Relaxed structures from a DFT study of W at the Σ5 (310)[001] symmetric tilt grain boundary in fcc Ir

They can include metastable forms and reference structures, such as a clean host or a free molecule. Learned potentials proposed many of the starting structures, and made any amorphous part.

A periodic cell (Ir175W), relaxed in r2SCAN with the first 24 atoms held:
176
Lattice="7.69 6.0794 0 -7.69 6.0794 0 0 0 27.5599" pbc="T T T"
Ir -0.961 2.527 0.591
Ir 2.884 2.526 0.591
Ir -0.961 8.606 0.591
Ir 2.884 8.606 0.591
Ir -6.729 6.672 1.089
Ir -2.884 6.672 1.089
Ir 0.961 6.672 1.089
Ir 4.806 6.672 1.089
Ir -4.806 4.866 1.811
Ir -0.961 4.866 1.811
Ir 2.884 4.866 1.811
Ir -0.961 10.945 1.811
Ir -0.961 1.826 25.749
Ir -4.806 7.905 25.749
Ir -0.961 7.905 25.749
Ir 2.884 7.905 25.749
Ir -2.884 3.633 26.471
Ir 0.961 3.632 26.471
Ir -2.884 9.712 26.471
Ir 0.961 9.712 26.471
Ir -4.806 5.566 26.968
Ir -0.961 5.566 26.968
Ir 2.884 5.566 26.968
Ir 6.729 5.566 26.968
Ir -2.883 3.018 2.315
Ir 0.961 3.018 2.315
Ir -2.883 9.097 2.315
Ir 0.962 9.097 2.315
Ir -0.961 1.223 2.918
Ir -4.806 7.302 2.913
Ir -0.961 7.3 2.914
Ir 2.883 7.302 2.913
Ir -6.731 5.449 3.539
Ir -2.886 5.449 3.54
Ir 0.96 5.449 3.54
Ir 4.805 5.449 3.538
Ir -0.963 3.637 4.186
Ir 2.884 3.638 4.184
Ir -0.963 9.715 4.189
Ir 2.88 9.717 4.183
Ir 0.966 1.826 4.758
Ir -2.885 7.905 4.759
Ir 0.961 7.905 4.758
Ir 4.799 7.905 4.759
Ir 6.727 6.083 5.34
Ir -4.809 6.068 5.361
Ir -0.962 6.075 5.36
Ir 2.885 6.069 5.36
Ir -2.886 4.256 5.975
Ir 0.96 4.256 5.976
Ir 4.807 4.257 5.981
Ir 0.957 10.336 5.982
Ir -0.964 2.41 6.604
Ir 2.872 2.413 6.59
Ir -0.962 8.496 6.604
Ir 2.894 8.493 6.589
Ir -6.732 6.694 7.179
Ir -2.885 6.7 7.178
Ir 0.958 6.7 7.178
Ir 4.805 6.694 7.179
Ir -0.963 4.84 7.795
Ir -4.812 4.862 7.806
Ir 2.886 4.862 7.806
Ir -0.963 10.92 7.81
Ir -2.89 3.039 8.422
Ir 0.961 3.038 8.422
Ir -2.879 9.123 8.429
Ir 0.95 9.123 8.429
Ir -0.964 1.21 9.022
Ir -4.791 7.303 9.022
Ir -0.964 7.306 9.03
Ir 2.864 7.303 9.022
Ir -6.752 5.464 9.594
Ir -2.889 5.483 9.592
Ir 0.963 5.483 9.592
Ir 4.826 5.464 9.594
Ir -0.963 3.664 10.242
Ir 2.879 3.666 10.235
Ir 2.884 9.746 10.235
W -0.964 9.741 10.32
Ir 0.955 1.811 10.868
Ir -2.873 7.908 10.86
Ir 0.944 7.907 10.86
Ir 4.806 7.89 10.868
Ir 6.725 6.096 11.446
Ir -4.829 6.091 11.469
Ir -0.966 6.096 11.469
Ir 2.898 6.091 11.469
Ir -2.893 4.254 11.963
Ir 0.961 4.254 11.963
Ir 4.78 4.256 11.977
Ir 0.979 10.335 11.977
Ir 2.878 2.433 12.687
Ir -0.965 2.499 12.72
Ir -0.965 8.513 12.7
Ir 2.883 8.511 12.687
Ir -6.739 6.599 13.192
Ir -2.897 6.584 13.187
Ir 0.968 6.584 13.187
Ir 4.811 6.598 13.191
Ir -2.887 3.552 14.372
Ir 0.962 3.552 14.372
Ir -2.884 9.622 14.38
Ir 0.959 9.623 14.38
Ir -4.812 5.476 14.867
Ir -0.963 5.482 14.866
Ir 2.884 5.475 14.868
Ir 6.727 5.48 14.876
Ir 0.955 1.21 15.594
Ir -2.888 7.286 15.59
Ir 0.958 7.285 15.59
Ir 4.806 7.289 15.593
Ir -0.964 3.057 16.095
Ir 2.879 3.057 16.096
Ir -0.964 9.136 16.099
Ir 2.882 9.136 16.096
Ir -2.888 4.852 16.694
Ir 0.959 4.851 16.694
Ir 4.803 4.852 16.695
Ir 0.958 10.931 16.696
Ir -4.809 6.705 17.32
Ir -0.964 6.702 17.32
Ir 2.882 6.704 17.32
Ir 6.726 6.705 17.323
Ir -2.884 2.437 17.969
Ir 0.96 2.437 17.969
Ir -2.884 8.516 17.968
Ir 0.961 8.515 17.968
Ir -4.808 4.249 18.536
Ir -0.964 4.25 18.536
Ir 2.881 4.249 18.536
Ir -0.963 10.329 18.538
Ir -6.731 6.081 19.141
Ir -2.886 6.08 19.139
Ir 0.959 6.081 19.139
Ir 4.803 6.08 19.14
Ir -0.962 1.817 19.759
Ir -4.807 7.896 19.758
Ir -0.962 7.896 19.757
Ir 2.883 7.896 19.758
Ir -2.885 3.659 20.385
Ir 0.959 3.659 20.385
Ir -2.885 9.738 20.385
Ir 0.959 9.738 20.385
Ir -4.807 5.454 20.956
Ir -0.962 5.454 20.956
Ir 2.883 5.454 20.956
Ir 6.728 5.454 20.957
Ir 0.96 1.216 21.583
Ir -2.885 7.296 21.583
Ir 0.96 7.296 21.583
Ir 4.805 7.296 21.583
Ir -0.961 3.032 22.202
Ir 2.884 3.032 22.201
Ir -0.961 9.111 22.202
Ir 2.884 9.111 22.201
Ir -2.884 4.863 22.805
Ir 0.961 4.863 22.805
Ir 4.806 4.863 22.805
Ir 0.961 10.942 22.805
Ir -4.808 6.676 23.373
Ir -0.963 6.675 23.373
Ir 2.882 6.676 23.373
Ir 6.727 6.676 23.373
Ir -2.884 2.408 24.02
Ir 0.961 2.408 24.02
Ir -2.884 8.488 24.02
Ir 0.961 8.488 24.02
Ir -4.806 4.261 24.646
Ir -0.96 4.261 24.645
Ir 2.885 4.261 24.645
Ir -0.96 10.34 24.646
Ir -6.728 6.056 25.245
Ir -2.883 6.055 25.245
Ir 0.962 6.056 25.245
Ir 4.807 6.056 25.245

A periodic cell (Ir175W), relaxed in r2SCAN with the first 24 atoms held:
176
Lattice="7.69 6.0794 0 -7.69 6.0794 0 0 0 27.5599" pbc="T T T"
Ir -0.961 2.527 0.591
Ir 2.884 2.526 0.591
Ir -0.961 8.606 0.591
Ir 2.884 8.606 0.591
Ir -6.729 6.672 1.089
Ir -2.884 6.672 1.089
Ir 0.961 6.672 1.089
Ir 4.806 6.672 1.089
Ir -4.806 4.866 1.811
Ir -0.961 4.866 1.811
Ir 2.884 4.866 1.811
Ir -0.961 10.945 1.811
Ir -0.961 1.826 25.749
Ir -4.806 7.905 25.749
Ir -0.961 7.905 25.749
Ir 2.884 7.905 25.749
Ir -2.884 3.633 26.471
Ir 0.961 3.632 26.471
Ir -2.884 9.712 26.471
Ir 0.961 9.712 26.471
Ir -4.806 5.566 26.968
Ir -0.961 5.566 26.968
Ir 2.884 5.566 26.968
Ir 6.729 5.566 26.968
Ir -2.883 3.022 2.315
Ir 0.962 3.021 2.315
Ir -2.885 9.1 2.312
Ir 0.964 9.099 2.311
Ir -0.962 1.229 2.913
Ir -4.807 7.307 2.912
Ir -0.961 7.307 2.914
Ir 2.884 7.306 2.912
Ir -6.73 5.457 3.538
Ir -2.885 5.455 3.54
Ir 0.959 5.455 3.541
Ir 4.804 5.457 3.538
Ir -0.963 3.643 4.187
Ir 2.881 3.643 4.188
Ir -0.963 9.726 4.186
Ir 2.881 9.723 4.188
Ir 0.962 1.832 4.756
Ir -2.884 7.912 4.756
Ir 0.959 7.912 4.756
Ir 4.803 7.912 4.756
Ir -4.803 6.084 5.356
Ir -0.962 6.082 5.363
Ir 2.878 6.084 5.355
Ir 6.728 6.083 5.356
Ir -2.885 4.268 5.981
Ir 0.959 4.268 5.981
Ir 4.8 4.27 5.978
Ir 0.963 10.349 5.978
Ir -0.962 2.427 6.605
Ir 2.887 2.424 6.607
Ir -0.964 8.522 6.579
Ir 2.878 8.503 6.607
Ir -6.729 6.711 7.173
Ir -2.877 6.714 7.186
Ir 0.95 6.714 7.186
Ir 4.801 6.71 7.172
Ir -4.815 4.869 7.792
Ir -0.963 4.867 7.805
Ir 2.889 4.87 7.792
Ir -0.963 10.948 7.803
Ir -2.888 3.056 8.419
Ir 0.959 3.056 8.419
Ir -2.881 9.133 8.422
Ir 0.953 9.133 8.422
Ir -0.964 1.207 9.013
Ir -4.807 7.308 9.027
Ir 2.879 7.309 9.027
Ir -0.964 7.282 9.072
Ir -6.725 5.489 9.592
Ir -2.871 5.496 9.605
Ir 0.945 5.496 9.605
Ir 4.799 5.49 9.592
Ir -0.964 3.678 10.242
Ir 2.865 3.696 10.234
Ir -0.964 9.765 10.242
Ir 2.898 9.775 10.233
Ir 0.958 1.837 10.861
Ir -2.87 7.897 10.87
Ir 0.94 7.897 10.871
Ir 4.803 7.916 10.862
Ir -4.811 6.115 11.468
Ir 2.879 6.116 11.467
Ir 6.725 6.118 11.463
W -0.965 6.139 11.556
Ir -2.877 4.28 11.976
Ir 0.945 4.279 11.976
Ir 4.791 4.27 11.969
Ir 0.968 10.349 11.968
Ir -0.965 2.468 12.679
Ir 2.89 2.452 12.683
Ir 2.871 8.532 12.685
Ir -0.965 8.578 12.695
Ir -6.73 6.608 13.189
Ir -2.924 6.635 13.193
Ir 0.995 6.635 13.193
Ir 4.8 6.608 13.188
Ir -2.891 3.525 14.37
Ir 0.966 3.525 14.37
Ir -2.895 9.61 14.372
Ir 0.97 9.609 14.372
Ir -0.964 5.462 14.809
Ir -4.81 5.453 14.872
Ir 2.882 5.452 14.871
Ir 6.726 5.46 14.858
Ir 0.958 1.188 15.596
Ir -2.883 7.269 15.606
Ir 0.954 7.269 15.606
Ir 4.801 7.268 15.596
Ir -0.964 3.039 16.093
Ir 2.879 3.033 16.101
Ir -0.964 9.118 16.093
Ir 2.882 9.113 16.101
Ir -2.88 4.834 16.685
Ir 0.95 4.834 16.686
Ir 4.804 4.833 16.694
Ir 0.957 10.912 16.694
Ir -4.808 6.685 17.322
Ir -0.964 6.688 17.323
Ir 2.881 6.685 17.322
Ir 6.726 6.689 17.319
Ir -2.883 2.421 17.968
Ir 0.959 2.42 17.968
Ir -2.884 8.502 17.973
Ir 0.96 8.502 17.973
Ir -4.807 4.235 18.535
Ir -0.963 4.234 18.533
Ir 2.88 4.235 18.535
Ir -0.963 10.315 18.534
Ir -6.731 6.066 19.14
Ir -2.887 6.065 19.139
Ir 0.959 6.065 19.139
Ir 4.803 6.066 19.14
Ir -0.962 1.803 19.758
Ir -4.808 7.882 19.758
Ir -0.962 7.881 19.759
Ir 2.884 7.882 19.759
Ir -2.886 3.646 20.384
Ir 0.96 3.646 20.384
Ir -2.887 9.727 20.384
Ir 0.961 9.727 20.384
Ir -4.807 5.442 20.957
Ir -0.962 5.442 20.955
Ir 2.883 5.442 20.957
Ir 6.728 5.442 20.956
Ir 0.959 1.206 21.583
Ir -2.886 7.285 21.583
Ir 0.96 7.285 21.583
Ir 4.805 7.286 21.583
Ir -0.961 3.023 22.201
Ir 2.884 3.023 22.202
Ir -0.961 9.102 22.198
Ir 2.884 9.103 22.202
Ir -2.884 4.855 22.804
Ir 0.961 4.855 22.805
Ir 4.806 4.855 22.804
Ir 0.961 10.934 22.805
Ir -4.808 6.669 23.373
Ir -0.963 6.669 23.373
Ir 2.882 6.669 23.373
Ir 6.727 6.669 23.373
Ir -2.884 2.403 24.02
Ir 0.961 2.403 24.02
Ir -2.884 8.482 24.019
Ir 0.961 8.482 24.019
Ir -4.806 4.257 24.645
Ir -0.96 4.258 24.646
Ir 2.885 4.257 24.646
Ir -0.96 10.337 24.645
Ir -6.728 6.053 25.245
Ir -2.883 6.053 25.244
Ir 0.962 6.053 25.244
Ir 4.807 6.053 25.244

A periodic cell (Ir175W), relaxed in r2SCAN with the first 24 atoms held:
176
Lattice="7.69 6.0794 0 -7.69 6.0794 0 0 0 27.5599" pbc="T T T"
Ir -0.961 2.527 0.591
Ir 2.884 2.526 0.591
Ir -0.961 8.606 0.591
Ir 2.884 8.606 0.591
Ir -6.729 6.672 1.089
Ir -2.884 6.672 1.089
Ir 0.961 6.672 1.089
Ir 4.806 6.672 1.089
Ir -4.806 4.866 1.811
Ir -0.961 4.866 1.811
Ir 2.884 4.866 1.811
Ir -0.961 10.945 1.811
Ir -0.961 1.826 25.749
Ir -4.806 7.905 25.749
Ir -0.961 7.905 25.749
Ir 2.884 7.905 25.749
Ir -2.884 3.633 26.471
Ir 0.961 3.632 26.471
Ir -2.884 9.712 26.471
Ir 0.961 9.712 26.471
Ir -4.806 5.566 26.968
Ir -0.961 5.566 26.968
Ir 2.884 5.566 26.968
Ir 6.729 5.566 26.968
Ir -2.883 3.017 2.314
Ir 0.962 3.016 2.312
Ir -2.883 9.096 2.315
Ir 0.962 9.095 2.312
Ir -0.962 1.221 2.911
Ir -4.806 7.3 2.914
Ir -0.961 7.3 2.914
Ir 2.884 7.3 2.912
Ir -6.73 5.445 3.54
Ir -2.885 5.443 3.54
Ir 0.959 5.445 3.54
Ir 4.804 5.449 3.543
Ir -0.963 3.633 4.186
Ir 2.882 3.631 4.185
Ir -0.964 9.711 4.186
Ir 2.881 9.712 4.186
Ir 0.962 1.82 4.753
Ir -2.885 7.897 4.756
Ir 0.958 7.899 4.752
Ir 4.805 7.9 4.753
Ir -4.808 6.067 5.36
Ir -0.961 6.067 5.359
Ir 2.88 6.066 5.356
Ir 6.73 6.066 5.357
Ir 0.961 4.245 5.978
Ir -2.885 4.251 5.979
Ir 4.804 4.259 5.963
Ir 0.958 10.324 5.978
Ir -0.964 2.409 6.603
Ir 2.882 2.407 6.605
Ir -0.963 8.486 6.605
Ir 2.882 8.488 6.603
Ir -6.746 6.685 7.158
Ir -2.885 6.689 7.173
Ir 0.974 6.685 7.158
Ir 4.804 6.687 7.173
Ir -4.806 4.848 7.803
Ir -0.965 4.849 7.803
Ir 2.882 4.845 7.803
Ir -0.962 10.923 7.803
Ir -2.886 3.015 8.413
Ir 0.961 3.035 8.421
Ir -2.887 9.097 8.427
Ir 0.956 9.114 8.422
Ir -0.959 1.193 9.024
Ir -4.798 7.285 9.035
Ir -0.975 7.285 9.036
Ir 2.876 7.273 9.024
Ir -6.716 5.476 9.586
Ir -2.886 5.487 9.603
Ir 0.944 5.477 9.586
Ir 4.804 5.462 9.588
Ir -0.957 3.65 10.238
Ir 2.9 3.637 10.245
Ir -0.983 9.717 10.245
Ir 2.874 9.729 10.238
Ir 0.955 1.795 10.866
W -2.887 7.88 10.899
Ir 0.96 7.875 10.865
Ir 4.803 7.88 10.866
Ir -4.799 6.094 11.452
Ir -0.977 6.093 11.453
Ir 2.882 6.082 11.463
Ir 6.722 6.082 11.462
Ir -2.889 4.233 11.959
Ir 0.982 4.226 11.972
Ir 4.802 4.245 11.958
Ir 0.931 10.305 11.972
Ir -0.958 2.437 12.691
Ir 2.888 2.4 12.678
Ir -0.971 8.48 12.68
Ir 2.873 8.516 12.69
Ir -2.887 6.548 13.199
Ir -6.734 6.566 13.186
Ir 0.961 6.564 13.186
Ir 4.803 6.596 13.198
Ir -2.884 3.564 14.369
Ir 0.942 3.575 14.377
Ir -2.885 9.643 14.365
Ir 0.978 9.655 14.377
Ir -4.808 5.498 14.878
Ir -0.965 5.498 14.878
Ir 2.881 5.496 14.873
Ir 6.725 5.495 14.873
Ir 0.957 1.226 15.585
Ir -2.887 7.305 15.593
Ir 0.958 7.306 15.585
Ir 4.803 7.306 15.594
Ir -0.969 3.074 16.101
Ir 2.877 3.073 16.087
Ir -0.96 9.153 16.087
Ir 2.886 9.153 16.102
Ir -2.887 4.867 16.698
Ir 0.96 4.87 16.702
Ir 4.803 4.864 16.695
Ir 0.955 10.95 16.702
Ir -4.809 6.72 17.319
Ir -0.963 6.72 17.319
Ir 2.881 6.719 17.32
Ir 6.726 6.719 17.32
Ir -2.884 2.452 17.97
Ir 0.961 2.45 17.966
Ir -2.884 8.535 17.968
Ir 0.961 8.53 17.967
Ir -4.809 4.263 18.539
Ir -0.963 4.263 18.539
Ir 2.881 4.262 18.535
Ir -0.963 10.341 18.535
Ir -6.731 6.093 19.141
Ir -2.886 6.094 19.139
Ir 0.958 6.093 19.14
Ir 4.804 6.093 19.139
Ir -0.962 1.828 19.758
Ir -4.807 7.908 19.758
Ir -0.962 7.908 19.758
Ir 2.882 7.907 19.758
Ir -2.885 3.669 20.387
Ir 0.96 3.669 20.385
Ir -2.885 9.748 20.384
Ir 0.96 9.748 20.385
Ir -4.807 5.464 20.957
Ir -0.962 5.464 20.957
Ir 2.883 5.463 20.956
Ir 6.728 5.463 20.956
Ir 0.961 1.225 21.583
Ir -2.885 7.305 21.583
Ir 0.959 7.304 21.583
Ir 4.805 7.304 21.583
Ir -0.961 3.039 22.202
Ir 2.884 3.039 22.202
Ir -0.961 9.118 22.202
Ir 2.884 9.118 22.202
Ir -2.884 4.869 22.805
Ir 0.961 4.869 22.805
Ir 4.806 4.868 22.804
Ir 0.961 10.948 22.805
Ir -4.808 6.681 23.373
Ir -0.963 6.681 23.373
Ir 2.882 6.681 23.372
Ir 6.727 6.681 23.372
Ir -2.884 2.412 24.02
Ir 0.961 2.413 24.021
Ir -2.884 8.492 24.021
Ir 0.961 8.492 24.021
Ir -4.805 4.264 24.646
Ir -0.961 4.264 24.646
Ir 2.885 4.264 24.646
Ir -0.961 10.343 24.646
Ir -6.728 6.058 25.245
Ir -2.883 6.058 25.245
Ir 0.962 6.058 25.245
Ir 4.807 6.058 25.245

A periodic cell (Ir175W), relaxed in r2SCAN with the first 24 atoms held:
176
Lattice="7.69 6.0794 0 -7.69 6.0794 0 0 0 27.5599" pbc="T T T"
Ir -0.961 2.527 0.591
Ir 2.884 2.526 0.591
Ir -0.961 8.606 0.591
Ir 2.884 8.606 0.591
Ir -6.729 6.672 1.089
Ir -2.884 6.672 1.089
Ir 0.961 6.672 1.089
Ir 4.806 6.672 1.089
Ir -4.806 4.866 1.811
Ir -0.961 4.866 1.811
Ir 2.884 4.866 1.811
Ir -0.961 10.945 1.811
Ir -0.961 1.826 25.749
Ir -4.806 7.905 25.749
Ir -0.961 7.905 25.749
Ir 2.884 7.905 25.749
Ir -2.884 3.633 26.471
Ir 0.961 3.632 26.471
Ir -2.884 9.712 26.471
Ir 0.961 9.712 26.471
Ir -4.806 5.566 26.968
Ir -0.961 5.566 26.968
Ir 2.884 5.566 26.968
Ir 6.729 5.566 26.968
Ir -2.882 3.017 2.315
Ir 0.961 3.016 2.315
Ir -2.883 9.097 2.313
Ir 0.962 9.097 2.313
Ir -0.962 1.219 2.921
Ir -4.805 7.303 2.913
Ir -0.961 7.302 2.914
Ir 2.882 7.303 2.913
Ir -6.728 5.449 3.537
Ir -2.886 5.449 3.539
Ir 0.96 5.449 3.54
Ir 4.803 5.45 3.537
Ir -0.964 3.638 4.187
Ir 2.881 3.638 4.183
Ir -0.963 9.718 4.187
Ir 2.881 9.717 4.184
Ir 0.963 1.826 4.753
Ir -2.883 7.904 4.756
Ir 0.959 7.904 4.756
Ir 4.803 7.906 4.754
Ir -4.806 6.073 5.358
Ir -0.962 6.071 5.357
Ir 2.881 6.072 5.357
Ir 6.728 6.075 5.359
Ir -2.887 4.256 5.977
Ir 0.961 4.256 5.977
Ir 4.805 4.256 5.977
Ir 0.958 10.336 5.977
Ir -0.963 2.416 6.602
Ir 2.888 2.418 6.599
Ir -0.963 8.495 6.606
Ir 2.876 8.497 6.599
Ir -6.726 6.7 7.173
Ir -2.884 6.7 7.179
Ir 0.958 6.7 7.179
Ir 4.799 6.7 7.173
Ir -4.81 4.854 7.803
Ir -0.963 4.858 7.805
Ir 2.884 4.855 7.804
Ir -0.963 10.952 7.778
Ir -2.89 3.042 8.415
Ir 0.96 3.042 8.415
Ir -2.882 9.122 8.428
Ir 0.954 9.121 8.428
Ir -0.964 1.202 9.019
Ir -4.82 7.287 9.008
Ir -0.964 7.29 9.021
Ir 2.891 7.288 9.008
Ir -6.74 5.467 9.591
Ir -2.881 5.482 9.596
Ir 0.954 5.481 9.596
Ir 4.813 5.468 9.592
Ir -0.964 3.626 10.222
Ir 2.882 3.667 10.238
Ir 2.881 9.747 10.238
Ir -0.963 9.717 10.295
Ir 0.964 1.806 10.862
Ir -2.865 7.9 10.89
Ir 0.935 7.9 10.89
Ir 4.796 7.886 10.862
Ir -4.799 6.114 11.444
Ir 2.867 6.114 11.444
Ir -0.965 6.116 11.478
Ir 6.724 6.095 11.469
Ir -2.88 4.248 11.958
Ir 0.947 4.248 11.958
Ir 4.802 4.252 11.972
Ir 0.957 10.331 11.973
Ir -0.965 2.44 12.68
Ir 2.877 2.453 12.69
W -0.967 8.491 12.75
Ir 2.884 8.532 12.69
Ir -6.723 6.593 13.186
Ir -2.901 6.58 13.193
Ir 0.971 6.579 13.194
Ir 4.793 6.591 13.186
Ir -2.885 3.551 14.368
Ir 0.96 3.551 14.367
Ir -2.906 9.628 14.376
Ir 0.98 9.626 14.376
Ir -4.808 5.485 14.884
Ir -0.964 5.485 14.868
Ir 2.878 5.486 14.884
Ir 6.727 5.467 14.859
Ir 0.957 1.208 15.592
Ir -2.889 7.288 15.599
Ir 0.959 7.287 15.6
Ir 4.803 7.288 15.592
Ir -0.964 3.06 16.093
Ir 2.873 3.056 16.105
Ir -0.965 9.128 16.068
Ir 2.889 9.136 16.105
Ir -2.886 4.852 16.697
Ir 0.956 4.852 16.697
Ir 4.805 4.852 16.697
Ir 0.957 10.931 16.696
Ir -4.808 6.704 17.322
Ir -0.964 6.705 17.326
Ir 2.88 6.704 17.321
Ir 6.726 6.702 17.319
Ir -2.881 2.436 17.971
Ir 0.957 2.436 17.971
Ir -2.883 8.519 17.969
Ir 0.959 8.519 17.969
Ir -4.81 4.25 18.538
Ir -0.963 4.25 18.536
Ir 2.882 4.25 18.538
Ir -0.964 10.329 18.532
Ir -6.732 6.08 19.142
Ir -2.886 6.082 19.141
Ir 0.959 6.082 19.141
Ir 4.805 6.081 19.143
Ir -0.962 1.816 19.758
Ir -4.807 7.897 19.76
Ir -0.962 7.898 19.759
Ir 2.883 7.897 19.76
Ir -2.886 3.659 20.387
Ir 0.96 3.659 20.387
Ir -2.886 9.738 20.385
Ir 0.959 9.738 20.385
Ir -4.807 5.455 20.957
Ir -0.962 5.455 20.956
Ir 2.883 5.455 20.957
Ir 6.728 5.454 20.96
Ir 0.96 1.217 21.583
Ir -2.885 7.296 21.584
Ir 0.96 7.296 21.583
Ir 4.804 7.296 21.583
Ir -0.961 3.032 22.202
Ir 2.884 3.033 22.204
Ir -0.961 9.112 22.203
Ir 2.884 9.113 22.204
Ir -2.884 4.863 22.805
Ir 0.961 4.863 22.806
Ir 4.806 4.863 22.806
Ir 0.961 10.943 22.806
Ir -4.807 6.676 23.374
Ir -0.963 6.676 23.373
Ir 2.881 6.676 23.374
Ir 6.727 6.675 23.372
Ir -2.884 2.408 24.02
Ir 0.961 2.409 24.02
Ir -2.884 8.489 24.021
Ir 0.961 8.488 24.021
Ir -4.806 4.261 24.646
Ir -0.961 4.261 24.646
Ir 2.885 4.261 24.646
Ir -0.96 10.341 24.647
Ir -6.728 6.056 25.246
Ir -2.883 6.056 25.245
Ir 0.962 6.056 25.245
Ir 4.807 6.056 25.245

A periodic cell (Ir175W), relaxed in r2SCAN with the first 24 atoms held:
176
Lattice="7.69 6.0794 0 -7.69 6.0794 0 0 0 27.5599" pbc="T T T"
Ir -0.961 2.527 0.591
Ir 2.884 2.526 0.591
Ir -0.961 8.606 0.591
Ir 2.884 8.606 0.591
Ir -6.729 6.672 1.089
Ir -2.884 6.672 1.089
Ir 0.961 6.672 1.089
Ir 4.806 6.672 1.089
Ir -4.806 4.866 1.811
Ir -0.961 4.866 1.811
Ir 2.884 4.866 1.811
Ir -0.961 10.945 1.811
Ir -0.961 1.826 25.749
Ir -4.806 7.905 25.749
Ir -0.961 7.905 25.749
Ir 2.884 7.905 25.749
Ir -2.884 3.633 26.471
Ir 0.961 3.632 26.471
Ir -2.884 9.712 26.471
Ir 0.961 9.712 26.471
Ir -4.806 5.566 26.968
Ir -0.961 5.566 26.968
Ir 2.884 5.566 26.968
Ir 6.729 5.566 26.968
Ir -2.883 3.014 2.319
Ir 0.962 3.019 2.316
Ir -2.883 9.098 2.315
Ir 0.962 9.099 2.315
Ir -0.958 1.223 2.911
Ir -4.807 7.303 2.913
Ir -0.96 7.303 2.913
Ir 2.881 7.302 2.912
Ir -6.731 5.451 3.539
Ir -2.886 5.454 3.538
Ir 0.96 5.451 3.539
Ir 4.805 5.452 3.541
Ir -0.965 3.639 4.185
Ir 2.882 3.639 4.187
Ir -0.963 9.719 4.187
Ir 2.883 9.719 4.185
Ir 0.961 1.827 4.755
Ir -2.884 7.906 4.756
Ir 0.96 7.905 4.755
Ir 4.804 7.909 4.767
Ir -4.808 6.076 5.357
Ir -0.961 6.076 5.356
Ir 2.885 6.074 5.358
Ir 6.726 6.074 5.358
Ir -2.885 4.266 5.974
Ir 0.962 4.261 5.976
Ir 4.805 4.256 5.98
Ir 0.957 10.341 5.975
Ir -0.963 2.42 6.603
Ir 2.882 2.421 6.608
Ir -0.961 8.5 6.608
Ir 2.881 8.5 6.602
Ir -6.733 6.698 7.178
Ir -2.886 6.708 7.176
Ir 0.961 6.699 7.179
Ir 4.804 6.708 7.164
Ir -4.812 4.866 7.8
Ir -0.96 4.866 7.8
Ir 2.883 4.859 7.808
Ir -0.963 10.938 7.809
Ir -2.887 3.048 8.42
Ir 0.936 3.04 8.394
Ir -2.886 9.127 8.424
Ir 0.981 9.12 8.395
Ir -0.962 1.214 9.024
Ir -4.809 7.299 9.024
Ir -0.964 7.298 9.023
Ir 2.879 7.294 9.024
Ir -6.737 5.483 9.597
Ir -2.886 5.469 9.583
Ir 0.967 5.483 9.597
Ir 4.804 5.474 9.602
Ir -0.956 3.668 10.237
Ir 2.874 9.748 10.238
Ir 2.909 3.679 10.283
Ir -0.992 9.758 10.283
Ir 0.986 1.837 10.86
Ir -2.887 7.901 10.868
Ir 0.931 7.915 10.86
Ir 4.802 7.903 10.862
Ir -4.818 6.102 11.461
Ir -0.958 6.101 11.462
Ir 2.894 6.109 11.468
Ir 6.71 6.109 11.468
Ir -2.888 4.254 11.964
Ir 0.961 4.259 11.973
W 4.803 4.271 12.012
Ir 0.952 10.338 11.974
Ir 2.897 2.446 12.693
Ir -0.952 2.458 12.68
Ir -0.982 8.525 12.692
Ir 2.869 8.538 12.68
Ir -6.744 6.594 13.191
Ir -2.888 6.586 13.185
Ir 0.97 6.594 13.191
Ir 4.803 6.629 13.19
Ir -2.885 3.544 14.369
Ir 0.955 3.537 14.372
Ir -2.886 9.626 14.396
Ir 0.965 9.617 14.373
Ir -4.81 5.471 14.866
Ir -0.963 5.472 14.866
Ir 2.883 5.47 14.858
Ir 6.723 5.47 14.857
Ir 0.956 1.201 15.593
Ir -2.887 7.274 15.59
Ir 0.959 7.28 15.593
Ir 4.802 7.284 15.602
Ir 2.874 3.046 16.098
Ir -0.965 3.053 16.098
Ir -0.958 9.125 16.098
Ir 2.882 9.132 16.097
Ir -2.887 4.841 16.698
Ir 0.961 4.847 16.691
Ir 4.803 4.853 16.699
Ir 0.954 10.927 16.692
Ir -4.808 6.698 17.32
Ir -0.964 6.698 17.32
Ir 2.88 6.698 17.321
Ir 6.727 6.698 17.321
Ir -2.884 2.434 17.972
Ir 0.958 2.431 17.97
Ir -2.884 8.512 17.965
Ir 0.963 8.51 17.97
Ir -4.81 4.246 18.537
Ir -0.962 4.245 18.536
Ir 2.881 4.244 18.536
Ir -0.964 10.324 18.536
Ir -6.731 6.075 19.139
Ir -2.887 6.077 19.139
Ir 0.958 6.075 19.14
Ir 4.803 6.078 19.143
Ir -0.962 1.812 19.759
Ir -4.807 7.893 19.758
Ir -0.962 7.893 19.757
Ir 2.883 7.891 19.759
Ir -2.886 3.656 20.386
Ir 0.959 3.655 20.386
Ir -2.886 9.734 20.384
Ir 0.96 9.735 20.386
Ir 2.883 5.45 20.957
Ir -4.807 5.451 20.956
Ir -0.962 5.451 20.956
Ir 6.728 5.45 20.956
Ir 0.96 1.214 21.583
Ir -2.886 7.293 21.583
Ir 0.959 7.293 21.583
Ir 4.805 7.293 21.584
Ir -0.961 3.029 22.201
Ir 2.884 3.03 22.202
Ir -0.961 9.109 22.201
Ir 2.884 9.109 22.202
Ir -2.884 4.861 22.805
Ir 0.961 4.861 22.805
Ir 4.806 4.86 22.805
Ir 0.961 10.94 22.805
Ir -4.808 6.674 23.373
Ir -0.963 6.674 23.373
Ir 2.881 6.674 23.373
Ir 6.727 6.674 23.373
Ir -2.884 2.407 24.02
Ir 0.961 2.407 24.02
Ir -2.884 8.486 24.02
Ir 0.961 8.486 24.02
Ir -4.805 4.26 24.646
Ir -0.961 4.26 24.646
Ir 2.885 4.26 24.646
Ir -0.96 10.339 24.646
Ir -6.728 6.055 25.245
Ir -2.883 6.055 25.245
Ir 0.962 6.055 25.245
Ir 4.807 6.055 25.244
